Relaxed structures: Cd0.0625Mg0.9375Se/InP on Cd0.0625Mg0.9375Se(110)

Each layer is strained to the substrate's lattice, and an alloy is one quasirandom cell.

Bulk InP, strained in its (110) plane (InP), relaxed in r2SCAN+rVV10:
{"group": "Imm2", "cell": {"a": 4.133, "b": 4.204, "c": 5.945}, "sites": [["In", "2a", 0, 0, 0.2514], ["P", "2b", 0, 0.5, 0.4986]]}

A superlattice of the two layers (2 Cd, 32 In, 30 Mg, 32 P and 32 Se atoms), relaxed in r2SCAN:
128
Lattice="8.4075 0 0 0 11.89 0 0 0 33.3303" pbc="T T T"
Cd 0 0.057 0.989
Mg 0 5.949 1.049
Mg 4.204 5.951 1.048
Mg 4.204 0.006 1.053
Se 2.103 4.442 1.091
Se 6.305 4.442 1.091
Se 2.144 10.347 1.095
Se 6.264 10.347 1.095
Se 4.204 1.449 3.181
Se 0.001 1.491 3.234
Mg 2.112 2.932 3.184
Mg 6.297 2.931 3.184
Se 0 7.387 3.182
Se 4.204 7.384 3.182
Mg 2.102 8.855 3.187
Mg 6.305 8.855 3.187
Se 2.107 4.435 5.262
Se 6.3 4.435 5.261
Mg 0 5.901 5.269
Mg 4.204 5.906 5.268
Se 2.104 10.366 5.261
Se 6.304 10.366 5.261
Mg 0 11.837 5.266
Mg 4.204 11.849 5.268
Se 0 1.5 7.304
Mg 2.105 8.865 7.344
Mg 6.303 8.865 7.344
Se 4.204 1.455 7.357
Mg 2.113 2.948 7.353
Mg 6.294 2.948 7.353
Se 0 7.395 7.358
Se 4.204 7.388 7.357
Se 2.103 4.428 9.449
Se 6.305 4.428 9.449
Mg 0 5.906 9.449
Se 2.159 10.32 9.45
Se 6.248 10.32 9.45
Mg 4.204 11.861 9.448
Mg 4.204 5.908 9.452
Cd 0 11.854 9.46
Se 4.204 1.455 11.543
Mg 2.115 2.948 11.544
Mg 6.294 2.947 11.544
Se 0 7.39 11.547
Se 0.001 1.503 11.618
Se 4.204 7.38 11.557
Mg 2.106 8.859 11.55
Mg 6.301 8.859 11.55
Se 2.105 4.426 13.635
Se 6.303 4.426 13.635
Mg 0 5.891 13.629
Mg 4.204 5.893 13.641
Se 2.103 10.364 13.624
Se 6.305 10.364 13.624
Mg 0 11.832 13.646
Mg 4.204 11.838 13.622
Se 0 1.468 15.721
Se 4.204 1.466 15.706
Se 0 7.415 15.71
Se 4.204 7.419 15.717
Mg 2.102 2.972 15.755
Mg 6.305 2.972 15.755
Mg 2.101 8.921 15.752
Mg 6.307 8.921 15.752
P 2.102 4.465 17.771
P 6.305 4.465 17.771
P 2.101 10.41 17.771
P 6.306 10.41 17.771
In 0 5.883 17.925
In 4.204 5.883 17.928
In 0 11.827 17.932
In 4.204 11.827 17.924
P 4.204 1.549 19.892
P 0 1.551 19.895
In 2.102 3.023 19.87
In 6.305 3.023 19.869
P 0 7.495 19.892
P 4.204 7.495 19.894
In 2.102 8.968 19.869
In 6.305 8.968 19.869
In 0 0.038 21.959
In 4.204 0.039 21.959
P 2.102 4.51 21.953
P 6.305 4.51 21.953
In 0 5.984 21.959
In 4.204 5.984 21.959
P 2.102 10.455 21.953
P 6.306 10.455 21.953
P 0 1.542 24.024
P 4.204 1.54 24.027
In 2.102 3.012 24.023
In 6.305 3.012 24.023
P 0 7.485 24.028
P 4.204 7.485 24.026
In 2.102 8.956 24.023
In 6.306 8.956 24.023
In 0 0.038 26.089
In 4.204 0.039 26.097
P 2.102 4.513 26.093
P 6.306 4.513 26.093
In 0 5.985 26.098
In 4.204 5.985 26.095
P 2.102 10.458 26.093
P 6.306 10.458 26.093
P 0 1.537 28.157
P 4.204 1.536 28.169
In 2.102 3.01 28.159
In 6.305 3.01 28.159
P 0 7.485 28.169
P 4.204 7.488 28.162
In 2.102 8.959 28.162
In 6.306 8.959 28.162
In 0 0.04 30.231
P 2.104 4.53 30.219
P 6.303 4.53 30.219
In 4.204 6.001 30.242
P 2.104 10.465 30.235
P 6.303 10.465 30.235
In 4.204 0.052 30.256
In 0 6.001 30.254
In 2.122 2.934 32.195
In 6.286 2.934 32.195
In 2.106 8.849 32.202
In 6.302 8.849 32.202
P 0 1.542 32.286
P 4.204 7.425 32.347
P 4.204 1.492 32.359
P 0 7.435 32.357
